Relaxed point defects in Ba3Ta4O12F2 (R-3m)

Each is one defect in a periodic cell, named by the atoms that it adds and removes. Nearby atoms may have rearranged, and its site needn't be the most stable one. Unless it was free, the lattice is the bulk crystal's, which may come from another functional.

One F vacancy (Ba12F7O48Ta16, charge +1), loosely relaxed in r2SCAN:
83
Lattice="0 8.8138 6.1054 7.6329 -4.4069 6.1054 7.6329 4.4069 -6.1054" pbc="T T T"
Ba 7.627 2.289 -3.094
Ba 5.795 5.474 -3.089
Ba 9.457 5.467 -3.089
Ta 3.814 2.202 -3.047
Ta 11.453 2.202 -3.047
Ta 7.632 8.817 -3.048
O 5.265 3.042 -1.947
O 10.002 3.04 -1.946
O 7.634 7.144 -1.944
O 7.634 2.841 -0.4
O 6.277 5.191 -0.401
O 8.99 5.191 -0.398
Ta 3.82 0.012 0.007
Ta 5.724 3.314 -0.004
Ta 9.539 3.293 0
Ta 13.351 3.311 0.006
Ta 7.646 6.607 -0.002
Ta 5.715 9.897 0.006
Ta 9.539 9.92 0.003
O 2.427 1.399 0.408
O 5.17 1.423 0.374
O 10.098 1.424 0.373
O 12.844 1.401 0.407
O 3.818 3.764 0.376
O 11.45 3.767 0.371
O 6.281 8.036 0.373
O 8.986 8.034 0.374
O 7.634 10.423 0.406
O 3.799 -0.546 1.94
O 11.468 -0.547 1.941
F 7.641 -0.003 1.935
O 1.424 3.565 1.94
O 6.212 3.587 1.922
O 9.054 3.586 1.923
O 13.843 3.565 1.94
O 7.633 6.049 1.922
F 3.825 6.615 1.933
F 11.461 6.621 1.938
O 5.256 10.206 1.939
O 10.008 10.21 1.94
Ba 11.454 4.401 3.049
Ba 7.635 -2.196 3.07
Ba 5.735 1.099 3.054
Ba 9.55 1.103 3.055
Ba 3.813 4.405 3.053
Ta 7.633 4.408 3.051
Ba 1.913 7.709 3.064
Ba 5.74 7.723 3.054
Ba 9.533 7.719 3.051
Ba 13.369 7.714 3.074
F 3.673 2.116 4.059
F 11.596 2.125 4.059
F 7.637 8.989 4.059
O 5.238 -1.384 4.185
O 10.032 -1.385 4.186
O 7.635 2.765 4.179
O 1.419 5.23 4.185
O 6.21 5.23 4.179
O 9.059 5.231 4.177
O 13.849 5.229 4.186
O 3.817 9.38 4.183
O 11.453 9.381 4.185
O 7.635 -1.579 5.75
O 6.275 0.782 5.733
O 8.996 0.782 5.733
O 3.814 5.043 5.733
O 11.454 5.043 5.73
O 2.449 7.401 5.748
O 5.175 7.398 5.732
O 10.093 7.4 5.731
O 12.817 7.403 5.749
Ta 9.538 -1.084 6.108
Ta 7.625 2.213 6.11
Ta 5.717 5.517 6.105
Ta 9.531 5.51 6.107
Ta 11.45 8.804 6.112
O 6.276 3.624 6.486
O 8.992 3.625 6.486
O 7.634 5.977 6.487
O 7.634 1.637 8.035
O 5.234 5.793 8.037
O 10.032 5.794 8.035
F 7.644 4.411 10.354

One O vacancy (Ba12F8O47Ta16, charge +2), loosely relaxed in r2SCAN:
83
Lattice="0 8.8138 6.1054 7.6329 -4.4069 6.1054 7.6329 4.4069 -6.1054" pbc="T T T"
F 7.696 4.364 -4.235
Ta 3.827 2.197 -3.031
Ba 9.54 5.509 -3.047
O 5.252 3.005 -1.855
O 10.037 3.026 -1.934
O 7.657 7.181 -1.921
O 7.584 2.892 -0.375
O 8.952 5.184 -0.385
O 6.187 5.366 -0.443
Ta 5.801 3.635 -0.05
Ta 9.576 3.304 0.002
Ta 7.709 6.681 0.009
Ta 9.518 9.814 0.009
Ta 5.723 9.917 0.004
O 2.583 1.404 0.412
O 10.09 1.421 0.365
O 12.811 1.423 0.358
O 3.894 3.667 0.414
O 11.454 3.778 0.357
O 6.327 8.041 0.397
O 9.074 7.982 0.415
O 7.649 10.332 0.397
O 3.832 -0.551 1.891
O 11.466 -0.573 1.938
F 7.422 0.122 1.889
O 1.431 3.58 1.922
O 6.212 3.57 1.891
O 9.063 3.579 1.919
O 13.849 3.579 1.913
O 7.629 6.035 1.905
F 3.883 6.577 1.87
O 5.242 10.195 1.944
O 10.04 10.208 1.904
F 11.426 6.627 1.992
Ba 13.402 1.097 2.947
Ba 7.642 -2.14 3.002
Ba 9.488 1.063 3.003
Ba 3.815 4.405 3.058
Ta 7.654 4.406 3.053
Ba 11.457 4.389 3.068
Ba 5.74 7.716 3.064
Ba 9.522 7.725 3.123
Ba 7.639 11.006 3.066
Ba 5.604 1.172 3.199
F 11.442 2.118 4.081
O 5.247 -1.37 4.167
O 10.041 -1.389 4.193
O 7.628 2.754 4.167
O 1.426 5.203 4.184
O 6.216 5.223 4.171
O 9.057 5.225 4.179
O 13.852 5.225 4.185
O 3.843 9.375 4.25
O 11.454 9.379 4.18
F 3.706 2.269 4.289
F 7.606 8.831 4.257
O 7.668 -1.594 5.741
O 6.307 0.766 5.703
O 9.03 0.766 5.743
O 11.457 5.034 5.741
O 3.803 5.081 5.72
O 2.264 7.383 5.661
O 5.103 7.41 5.727
O 10.097 7.393 5.745
O 12.819 7.393 5.741
Ta 5.74 -1.117 6.097
Ta 9.54 -1.101 6.104
Ta 7.653 2.201 6.096
Ta 5.743 5.484 6.106
Ta 9.556 5.511 6.107
Ta 3.569 8.586 6.057
Ta 11.456 8.801 6.111
O 6.274 3.618 6.461
O 8.991 3.62 6.462
O 7.633 5.978 6.47
O 7.642 1.64 8.018
O 5.248 5.789 8.024
O 10.047 5.781 8.043
Ba 9.565 3.272 9.05
Ta 7.631 0.001 9.151
Ba 5.747 3.311 9.171
Ta 3.828 6.594 9.161
F 7.706 4.455 10.18

One Ba vacancy (Ba11F8O48Ta16, charge -2), loosely relaxed in r2SCAN:
83
Lattice="0 8.8138 6.1054 7.6329 -4.4069 6.1054 7.6329 4.4069 -6.1054" pbc="T T T"
F 7.459 4.48 -4.051
Ba 9.499 5.486 -3.077
O 5.23 3.046 -1.926
O 10.015 3.017 -1.946
O 7.635 7.168 -1.929
O 7.621 2.844 -0.398
O 6.254 5.212 -0.369
O 8.982 5.197 -0.394
Ta 3.82 0.001 -0.002
Ta 5.746 3.307 -0.008
Ta 9.582 3.326 0.026
Ta 13.325 3.312 0.027
Ta 7.636 6.611 -0.002
Ta 9.531 9.913 0
O 11.452 3.775 0.262
O 2.451 1.412 0.372
O 5.183 1.412 0.375
O 10.099 1.431 0.377
O 12.802 1.432 0.377
O 3.817 3.773 0.37
O 6.286 8.026 0.388
O 9.014 8.01 0.365
O 7.648 10.377 0.393
O 3.815 -0.563 1.923
O 11.45 -0.543 1.924
O 1.447 3.581 1.93
O 6.185 3.581 1.932
O 8.979 3.581 1.882
O 13.926 3.58 1.879
O 7.63 6.054 1.924
O 5.254 10.205 1.94
O 10.038 10.175 1.922
F 3.816 6.65 1.969
F 7.794 0.08 2.055
F 11.445 6.038 2.124
Ba 13.187 7.503 2.949
Ba 7.633 -2.196 3.048
Ta 11.451 -2.185 3.033
Ba 5.756 1.079 3.035
Ba 3.814 4.411 3.048
Ta 7.659 4.406 3.048
Ba 9.706 7.502 2.953
Ba 9.714 1.313 3.15
Ta 15.242 4.407 3.051
Ba 5.764 7.737 3.069
Ba 7.633 11.017 3.05
Ta 11.451 10.999 3.067
Ba 13.181 1.316 3.153
F 11.446 2.785 3.969
F 7.798 8.744 4.046
F 3.807 2.173 4.13
O 5.254 -1.39 4.158
O 10.039 -1.359 4.177
O 7.632 2.761 4.177
O 1.449 5.233 4.169
O 6.187 5.233 4.169
O 8.975 5.235 4.22
O 13.922 5.235 4.216
O 3.818 9.379 4.178
O 11.449 9.359 4.175
O 7.649 -1.561 5.705
O 6.286 0.792 5.71
O 9.014 0.806 5.737
O 3.817 5.041 5.73
O 2.451 7.403 5.727
O 5.184 7.403 5.727
O 10.099 7.385 5.724
O 12.803 7.385 5.722
O 11.452 5.042 5.835
Ta 9.529 -1.098 6.1
Ta 7.627 2.196 6.102
Ta 5.746 5.508 6.106
Ta 9.58 5.476 6.073
Ta 13.329 5.491 6.074
Ta 11.442 8.805 6.101
O 6.255 3.603 6.468
O 8.984 3.619 6.497
O 7.619 5.969 6.5
O 7.635 1.648 8.031
O 5.228 5.767 8.027
O 10.014 5.798 8.047
Ba 9.503 3.329 9.178
F 7.466 4.341 10.149

One Ba vacancy (Ba11F8O48Ta16, charge -3, atomic moments summing to 0.8 μB), loosely relaxed in r2SCAN:
83
Lattice="0 8.8138 6.1054 7.6329 -4.4069 6.1054 7.6329 4.4069 -6.1054" pbc="T T T"
F 7.465 4.48 -4.055
Ba 7.636 2.211 -3.055
Ba 9.495 5.484 -3.076
O 10.005 3.011 -1.962
O 5.224 3.044 -1.922
O 7.636 7.164 -1.928
O 7.604 2.844 -0.416
O 6.249 5.22 -0.371
O 8.981 5.2 -0.397
Ta 3.818 0.001 -0.003
Ta 5.75 3.31 0
Ta 9.586 3.328 0.033
Ta 13.323 3.316 0.032
Ta 7.635 6.611 -0.003
Ta 9.523 9.912 -0.005
O 11.451 3.777 0.243
O 2.447 1.412 0.371
O 5.18 1.409 0.379
O 10.097 1.429 0.379
O 12.801 1.428 0.376
O 3.816 3.779 0.366
O 6.286 8.023 0.393
O 9.018 8.002 0.368
O 7.662 10.377 0.413
O 3.817 -0.559 1.923
O 11.453 -0.535 1.925
O 1.474 3.581 1.933
O 6.16 3.576 1.932
O 8.957 3.567 1.869
O 13.937 3.567 1.872
O 7.632 6.059 1.924
O 10.043 10.177 1.917
F 7.79 0.075 2.049
F 3.815 6.652 1.96
O 5.264 10.212 1.957
F 11.448 6.028 2.145
Ba 13.195 7.503 2.95
Ta 11.45 -2.187 3.03
Ba 5.76 1.084 3.034
Ba 3.819 4.41 3.048
Ta 15.237 4.405 3.046
Ba 9.708 7.504 2.955
Ba 9.702 1.314 3.149
Ba 13.195 1.314 3.15
Ta 7.663 4.409 3.053
Ba 5.76 7.733 3.068
Ta 11.45 11.001 3.07
F 11.449 2.789 3.957
O 5.264 -1.394 4.139
F 3.808 2.168 4.135
F 7.794 8.744 4.05
O 10.041 -1.344 4.174
O 7.632 2.758 4.177
O 1.473 5.239 4.168
O 6.162 5.236 4.166
O 8.965 5.246 4.227
O 13.944 5.25 4.23
O 3.817 9.374 4.176
O 11.447 9.352 4.175
O 7.663 -1.561 5.687
O 6.288 0.793 5.703
O 9.017 0.814 5.737
O 3.817 5.036 5.733
O 2.453 7.406 5.721
O 5.186 7.403 5.729
O 10.098 7.389 5.725
O 12.803 7.387 5.721
O 11.451 5.038 5.856
Ta 9.525 -1.098 6.102
Ta 7.627 2.198 6.101
Ta 5.747 5.507 6.102
Ta 9.58 5.476 6.071
Ta 13.322 5.489 6.067
Ta 11.443 8.807 6.101
O 6.25 3.595 6.467
O 8.98 3.617 6.502
O 7.604 5.969 6.516
O 7.635 1.651 8.029
O 5.226 5.754 8.03
O 10.005 5.802 8.064
Ba 9.499 3.332 9.174
Ba 7.637 6.61 9.153
F 7.47 4.337 10.157

One Ta vacancy (Ba12F8O48Ta15, charge -5), loosely relaxed in r2SCAN:
83
Lattice="0 8.8138 6.1054 7.6329 -4.4069 6.1054 7.6329 4.4069 -6.1054" pbc="T T T"
F 7.637 4.41 -4.142
Ta 3.816 2.203 -3.053
Ba 7.631 2.194 -3.012
Ba 5.715 5.514 -3.012
Ba 9.551 5.516 -3.009
O 5.232 3.02 -1.96
O 10.034 3.02 -1.957
O 7.633 7.18 -1.958
O 7.633 2.831 -0.379
O 6.268 5.194 -0.387
O 8.997 5.194 -0.378
Ta 3.827 0 0
Ta 1.914 3.315 -0.001
Ta 5.718 9.904 0
Ta 5.75 3.32 0.091
Ta 9.517 3.318 0.094
Ta 7.632 6.58 0.093
O 5.171 1.378 0.312
O 10.093 1.376 0.315
O 3.778 3.792 0.316
O 11.488 3.79 0.315
O 6.238 8.052 0.316
O 9.024 8.054 0.313
O 2.446 1.413 0.408
O 12.821 1.41 0.411
O 7.631 10.397 0.409
O 3.795 -0.541 1.941
O 11.47 -0.541 1.941
F 7.629 -0.001 1.876
O 5.953 3.437 1.892
O 9.315 3.435 1.894
O 1.429 3.558 1.94
O 13.837 3.556 1.94
O 7.633 6.346 1.894
F 3.817 6.609 1.879
F 11.446 6.612 1.875
O 5.265 10.203 1.94
O 9.998 10.204 1.941
Ta 3.816 -2.204 3.053
Ba 5.751 1.146 3.054
Ba 9.512 1.146 3.052
Ta -0.001 4.407 3.052
Ba 3.866 4.406 3.053
Ba 11.396 4.41 3.052
Ba 5.751 7.668 3.053
Ba 9.514 7.665 3.055
O 5.266 -1.392 4.165
O 10 -1.39 4.164
F 3.818 2.204 4.231
F 11.447 2.205 4.226
O 7.631 2.466 4.211
O 1.428 5.257 4.165
O 13.837 5.255 4.165
O 5.95 5.377 4.212
O 9.311 5.376 4.212
F 7.633 8.815 4.229
O 3.795 9.354 4.164
O 11.47 9.354 4.164
O 7.634 -1.584 5.696
O 2.444 7.403 5.695
O 12.819 7.4 5.697
O 6.24 0.758 5.793
O 9.028 0.761 5.789
O 3.777 5.023 5.79
O 11.487 5.021 5.79
O 5.172 7.437 5.79
O 10.094 7.436 5.794
Ta 7.634 2.231 6.01
Ta 5.748 5.494 6.013
Ta 9.516 5.492 6.012
Ta 5.72 -1.095 6.105
Ta 1.912 5.499 6.106
Ta 11.439 8.812 6.106
O 6.268 3.618 6.483
O 8.996 3.618 6.492
O 7.632 5.981 6.484
O 7.632 1.634 8.061
O 5.231 5.792 8.063
O 10.032 5.792 8.064
Ba 5.712 3.297 9.116
Ba 9.55 3.298 9.119
Ba 7.633 6.622 9.117
F 7.627 4.405 10.247

One interstitial F atom (Ba12F9O48Ta16, charge +1), loosely relaxed in r2SCAN:
85
Lattice="0 8.8138 6.1054 7.6329 -4.4069 6.1054 7.6329 4.4069 -6.1054" pbc="T T T"
F 7.427 4.238 -3.87
Ba 9.434 5.451 -3.053
Ta 3.815 2.217 -3.015
Ta 11.444 2.206 -3.027
O 5.218 3.017 -1.87
O 10.012 3.027 -1.907
O 7.62 7.167 -1.916
O 8.961 5.184 -0.378
O 7.606 2.823 -0.318
O 6.232 5.195 -0.328
Ta 11.482 0.041 0.026
Ta 9.578 3.348 0.022
Ta 5.771 3.359 0.032
Ta 7.665 6.664 0.014
Ta 5.743 9.965 0.029
F 1.149 0.678 0.375
O 2.42 1.409 0.372
O 5.097 1.414 0.426
O 10.092 1.43 0.375
O 12.815 1.429 0.405
O 3.767 3.73 0.429
O 11.438 3.79 0.408
O 6.278 8.041 0.375
O 8.994 8.028 0.398
O 7.636 10.398 0.413
O 3.813 -0.579 1.919
O 11.434 -0.562 1.946
F 7.429 -0.108 1.906
O 1.4 3.609 1.924
O 9.045 3.587 1.944
O 7.62 6.049 1.935
F 3.653 6.453 1.911
O 6.19 3.584 1.965
O 13.824 3.589 1.959
F 11.327 6.498 1.956
O 5.227 10.198 1.953
O 10.012 10.192 1.959
Ba 9.378 1.038 2.913
Ba 5.594 7.616 2.914
Ba 13.248 7.653 3.026
Ba 5.661 1.118 3.121
Ba 13.234 1.151 3.148
Ba 11.428 4.328 3.149
Ta 7.635 4.424 3.074
Ta 15.251 4.425 3.077
Ba 9.504 7.716 3.099
Ba 3.788 4.317 3.154
Ba 7.61 10.832 3.203
O 5.217 -1.378 4.216
O 10.016 -1.351 4.211
F 11.207 2.097 4.215
O 7.602 2.772 4.197
O 1.406 5.224 4.214
O 6.196 5.212 4.201
O 9.042 5.23 4.217
O 13.83 5.238 4.202
F 7.471 8.578 4.226
O 3.827 9.361 4.206
O 11.441 9.372 4.196
F 3.694 2.101 4.264
O 7.639 -1.479 5.732
O 9.017 0.891 5.702
O 2.519 7.377 5.725
O 5.271 7.382 5.7
O 12.809 7.406 5.741
O 6.266 0.804 5.758
O 11.443 5.05 5.774
O 3.822 5.05 5.765
O 10.081 7.404 5.763
Ta 5.744 -1.056 6.138
Ta 9.527 -0.858 6.09
Ta 7.616 2.284 6.128
Ta 1.924 5.548 6.139
Ta 5.758 5.469 6.136
Ta 9.566 5.559 6.142
Ta 4.013 8.702 6.083
O 6.219 3.603 6.508
O 8.954 3.637 6.521
O 7.62 5.95 6.528
O 7.616 1.645 8.04
O 5.227 5.788 8.046
O 10.017 5.794 8.077
Ba 9.506 3.313 9.19
Ba 7.614 6.555 9.229
F 7.524 4.314 10.266

One interstitial F atom (Ba12F9O48Ta16, charge -1), loosely relaxed in r2SCAN:
85
Lattice="0 8.8138 6.1054 7.6329 -4.4069 6.1054 7.6329 4.4069 -6.1054" pbc="T T T"
F 7.496 4.357 -4.121
Ba 9.46 5.463 -3.1
Ta 3.82 2.2 -3.044
Ta 7.626 8.816 -3.039
O 5.232 3.019 -1.892
O 10.004 3.014 -1.939
O 7.613 7.154 -1.934
O 7.62 2.823 -0.363
O 6.253 5.187 -0.356
O 8.97 5.179 -0.394
Ta 3.844 0.003 0.014
Ta 1.93 3.302 0.012
Ta 5.745 3.312 0.023
Ta 9.565 3.278 -0.004
Ta 7.661 6.605 -0.008
Ta 5.735 9.908 0.02
O 11.445 3.77 0.325
O 8.985 8.026 0.335
O 2.452 1.414 0.386
O 5.17 1.414 0.408
O 10.091 1.431 0.395
O 12.794 1.427 0.421
O 3.81 3.769 0.401
O 6.286 8.025 0.398
O 7.636 10.368 0.411
F 11.391 6.603 1.49
O 3.809 -0.562 1.944
O 1.418 3.577 1.94
O 9.047 3.59 1.92
O 13.836 3.586 1.933
O 7.636 6.037 1.924
O 10.027 10.186 1.932
O 11.448 -0.549 1.982
F 7.549 -0.022 1.963
O 6.199 3.577 1.953
F 3.739 6.599 1.97
O 5.249 10.181 1.977
Ba 11.437 4.446 2.929
Ba 9.503 1.08 3.025
Ba 5.693 7.689 3.034
Ba 9.551 7.696 2.955
Ba 5.677 1.118 3.108
Ba 13.278 1.138 3.127
Ba 3.803 4.387 3.08
Ta 7.647 4.408 3.067
Ba 7.618 10.963 3.1
Ta 11.454 11.002 3.067
F 11.423 6.607 4.013
O 5.25 -1.393 4.178
O 10.018 -1.384 4.197
F 3.707 2.169 4.155
F 11.341 2.282 4.18
O 7.639 2.743 4.169
O 1.419 5.24 4.178
O 6.199 5.239 4.166
O 9.021 5.205 4.223
O 13.862 5.212 4.211
F 7.629 8.726 4.184
O 3.815 9.364 4.201
O 11.451 9.399 4.216
O 7.635 -1.59 5.74
O 6.286 0.765 5.734
O 8.999 0.777 5.727
O 3.808 5.057 5.724
O 2.443 7.403 5.745
O 5.174 7.399 5.729
O 11.448 4.97 5.904
O 10.028 7.426 5.922
O 12.867 7.423 5.892
Ta 5.751 -1.107 6.109
Ta 7.673 2.215 6.102
Ta 1.925 5.525 6.107
Ta 5.76 5.509 6.101
Ta 9.599 5.536 6.121
Ta 11.494 8.781 6.12
O 6.264 3.613 6.414
O 8.968 3.615 6.524
O 7.616 5.959 6.513
O 7.624 1.629 8.029
O 5.224 5.781 8.026
O 10.009 5.773 8.091
Ba 5.654 3.26 8.999
Ba 9.483 3.33 9.205
Ba 7.625 6.573 9.179
F 7.5 4.355 10.27

One interstitial O atom (Ba12F8O49Ta16, charge -2), loosely relaxed in r2SCAN:
85
Lattice="0 8.8138 6.1054 7.6329 -4.4069 6.1054 7.6329 4.4069 -6.1054" pbc="T T T"
F 7.501 4.322 -4.185
Ba 9.448 5.431 -3.153
Ba 5.69 5.518 -2.976
O 5.249 3.006 -1.887
O 10.055 3.035 -1.923
O 7.675 7.159 -1.922
O 7.678 2.823 -0.363
O 6.301 5.205 -0.357
O 9.01 5.181 -0.383
Ta 3.918 0.033 -0.006
Ta 11.617 0.013 -0.019
Ta 2.013 3.322 -0.009
Ta 5.772 3.305 -0.028
Ta 9.613 3.313 0.018
Ta 7.712 6.617 0.016
Ta 5.863 10.006 -0.024
O 10.153 1.42 0.341
O 6.324 8.057 0.336
O 2.489 1.418 0.396
O 5.219 1.422 0.449
O 12.886 1.471 0.374
O 3.861 3.778 0.438
O 11.48 3.8 0.41
O 9.043 8.015 0.417
O 7.735 10.402 0.374
O 3.842 -0.543 1.948
O 11.655 -0.512 1.893
O 1.471 3.568 1.945
O 6.268 3.597 1.948
O 9.105 3.571 1.937
O 7.659 6.065 1.937
O 5.398 10.315 1.885
F 7.294 -0.138 1.957
O 13.865 3.593 1.973
F 3.486 6.358 1.956
F 11.173 6.465 1.966
O 10.061 10.177 1.974
Ba 9.403 0.861 2.817
Ba 13.182 7.593 2.841
Ba 5.432 7.664 2.788
Ta 3.868 -2.174 3.063
Ta 0.075 4.401 3.06
Ta 7.722 4.433 3.099
Ba 7.638 10.967 3.118
Ba 7.549 -2.288 3.216
Ba 5.656 1.197 3.163
Ba 3.882 4.278 3.15
Ba 11.44 4.304 3.172
Ba 1.779 7.666 3.244
Ba 9.428 7.739 3.202
F 11.22 2.017 4.077
O 13.926 5.266 4.15
F 7.312 8.699 4.054
O 10.105 -1.412 4.236
O 5.243 -1.327 4.217
O 7.68 2.738 4.167
O 1.489 5.173 4.219
O 6.233 5.251 4.167
O 3.849 9.427 4.243
O 11.535 9.396 4.155
F 3.617 2.081 4.271
O 9.074 5.217 4.255
O 11.575 5.152 5.63
O 10.267 7.421 5.63
O 9.044 0.785 5.706
O 5.219 7.407 5.709
O 12.958 7.46 5.672
O 7.666 -1.541 5.77
O 6.309 0.82 5.762
O 3.882 5.019 5.76
O 2.517 7.377 5.776
Ta 7.782 2.252 6.097
Ta 5.877 5.567 6.097
Ta 5.791 -1.03 6.154
Ta 2.035 5.486 6.154
Ta 9.756 5.591 6.36
O 6.325 3.633 6.454
O 9.022 3.658 6.494
O 7.695 5.965 6.496
O 7.685 1.633 8.028
O 10.781 4.882 7.962
O 5.276 5.809 8.028
O 9.654 6.837 7.953
Ta 11.345 6.522 8.976
F 7.371 4.267 10.261

One interstitial O atom (Ba12F8O49Ta16, charge -1, atomic moments summing to 0.9 μB), loosely relaxed in r2SCAN:
85
Lattice="0 8.8138 6.1054 7.6329 -4.4069 6.1054 7.6329 4.4069 -6.1054" pbc="T T T"
F 7.506 4.328 -4.183
Ba 9.458 5.436 -3.148
Ba 5.698 5.529 -2.986
O 5.241 3.003 -1.907
O 10.055 3.03 -1.924
O 7.671 7.16 -1.924
O 7.671 2.829 -0.366
O 6.302 5.197 -0.362
O 9.012 5.182 -0.385
Ta 3.915 0.029 -0.008
Ta 11.604 0.032 -0.023
Ta 2.005 3.322 -0.009
Ta 5.78 3.312 -0.011
Ta 9.611 3.313 0.012
Ta 7.711 6.618 0.01
Ta 5.862 9.981 -0.023
O 6.316 8.046 0.349
O 2.491 1.419 0.381
O 5.221 1.423 0.435
O 10.142 1.417 0.35
O 12.876 1.457 0.37
O 3.861 3.78 0.425
O 11.478 3.79 0.404
O 9.035 8.016 0.41
O 7.719 10.397 0.371
O 3.847 -0.548 1.942
O 11.617 -0.509 1.909
O 1.469 3.573 1.94
O 6.264 3.595 1.938
O 9.097 3.574 1.935
O 7.659 6.058 1.935
F 11.192 6.465 1.936
O 5.381 10.277 1.904
F 7.381 -0.169 1.991
O 13.865 3.59 1.965
F 3.525 6.461 1.999
O 10.06 10.178 1.967
Ba 13.183 7.592 2.848
Ba 9.43 0.932 2.877
Ba 5.523 7.66 2.867
Ta 3.864 -2.177 3.057
Ba 5.671 1.172 3.139
Ba 3.869 4.309 3.127
Ba 11.454 4.309 3.137
Ta 0.069 4.399 3.055
Ta 7.706 4.425 3.084
Ba 7.653 10.97 3.107
Ba 7.538 -2.334 3.239
Ba 9.454 7.746 3.158
Ba 1.742 7.676 3.267
F 11.263 2.053 4.125
F 7.392 8.719 4.118
O 10.106 -1.396 4.223
O 5.243 -1.34 4.213
F 3.65 2.102 4.231
O 7.674 2.745 4.164
O 1.478 5.178 4.215
O 6.237 5.243 4.164
O 9.084 5.224 4.244
O 13.915 5.256 4.157
O 3.866 9.419 4.23
O 11.525 9.389 4.159
O 11.553 5.113 5.637
O 10.223 7.42 5.633
O 9.037 0.784 5.707
O 5.215 7.402 5.708
O 12.911 7.431 5.697
O 7.665 -1.545 5.768
O 6.302 0.813 5.753
O 3.874 5.019 5.752
O 2.512 7.378 5.775
Ta 5.787 -1.024 6.145
Ta 7.77 2.249 6.099
Ta 2.033 5.485 6.147
Ta 5.861 5.556 6.1
Ta 9.717 5.58 6.226
O 6.326 3.633 6.46
O 9.026 3.645 6.463
O 7.687 5.972 6.469
O 7.678 1.633 8.028
O 10.654 4.985 7.976
O 5.272 5.802 8.027
O 9.678 6.705 7.961
Ta 11.441 6.581 9.046
F 7.342 4.246 10.317

One interstitial O atom (Ba12F8O49Ta16, charge -3, atomic moments summing to 0.8 μB), loosely relaxed in r2SCAN:
85
Lattice="0 8.8138 6.1054 7.6329 -4.4069 6.1054 7.6329 4.4069 -6.1054" pbc="T T T"
F 7.514 4.333 -4.19
Ba 9.459 5.438 -3.142
Ba 5.69 5.515 -2.983
O 5.256 3.007 -1.885
O 10.047 3.038 -1.923
O 7.675 7.152 -1.927
O 7.675 2.822 -0.365
O 6.299 5.204 -0.36
O 9.008 5.181 -0.385
Ta 3.918 0.036 -0.011
Ta 11.614 0.007 -0.011
Ta 2.012 3.322 -0.012
Ta 5.763 3.304 -0.03
Ta 9.609 3.31 0.017
Ta 7.705 6.619 0.015
Ta 5.848 10.005 -0.013
O 10.143 1.422 0.336
O 6.322 8.047 0.328
O 2.496 1.424 0.435
O 12.886 1.476 0.369
O 3.867 3.784 0.444
O 11.474 3.802 0.413
O 9.044 8.009 0.414
O 7.737 10.4 0.368
O 5.226 1.423 0.455
O 11.661 -0.491 1.876
O 6.263 3.593 1.949
O 9.103 3.568 1.938
O 7.659 6.064 1.936
O 5.417 10.307 1.87
O 3.838 -0.547 1.957
F 7.299 -0.137 1.96
O 1.469 3.571 1.957
O 13.857 3.589 1.978
F 3.51 6.361 1.963
F 11.195 6.471 1.96
O 10.049 10.17 1.975
Ba 9.415 0.853 2.816
Ba 5.442 7.693 2.795
Ba 13.2 7.599 2.859
Ta 3.87 -2.178 3.061
Ba 3.878 4.272 3.15
Ta 0.069 4.404 3.058
Ta 7.713 4.432 3.101
Ba 7.634 10.969 3.11
Ba 7.561 -2.296 3.211
Ba 5.655 1.196 3.158
Ba 11.439 4.304 3.17
Ba 1.78 7.668 3.232
Ba 9.436 7.739 3.191
F 11.225 2.019 4.08
O 13.926 5.265 4.144
F 7.335 8.701 4.062
O 11.535 9.398 4.149
O 5.245 -1.323 4.217
O 7.674 2.725 4.155
O 1.489 5.172 4.218
O 6.222 5.248 4.155
O 9.069 5.213 4.244
O 10.087 -1.399 4.255
F 3.629 2.082 4.289
O 3.842 9.406 4.263
O 11.586 5.144 5.616
O 10.264 7.434 5.614
O 12.958 7.46 5.643
O 9.04 0.789 5.719
O 5.226 7.402 5.723
O 7.663 -1.543 5.777
O 6.301 0.818 5.759
O 3.875 5.018 5.752
O 2.515 7.374 5.777
Ta 5.789 -1.03 6.149
Ta 7.782 2.258 6.095
Ta 5.876 5.568 6.1
Ta 2.03 5.49 6.153
Ta 9.752 5.599 6.365
O 6.322 3.629 6.457
O 9.022 3.647 6.486
O 7.694 5.962 6.488
O 7.678 1.633 8.031
O 10.77 4.879 7.963
O 5.272 5.798 8.03
O 9.646 6.851 7.954
Ta 11.327 6.513 8.974
F 7.39 4.271 10.275
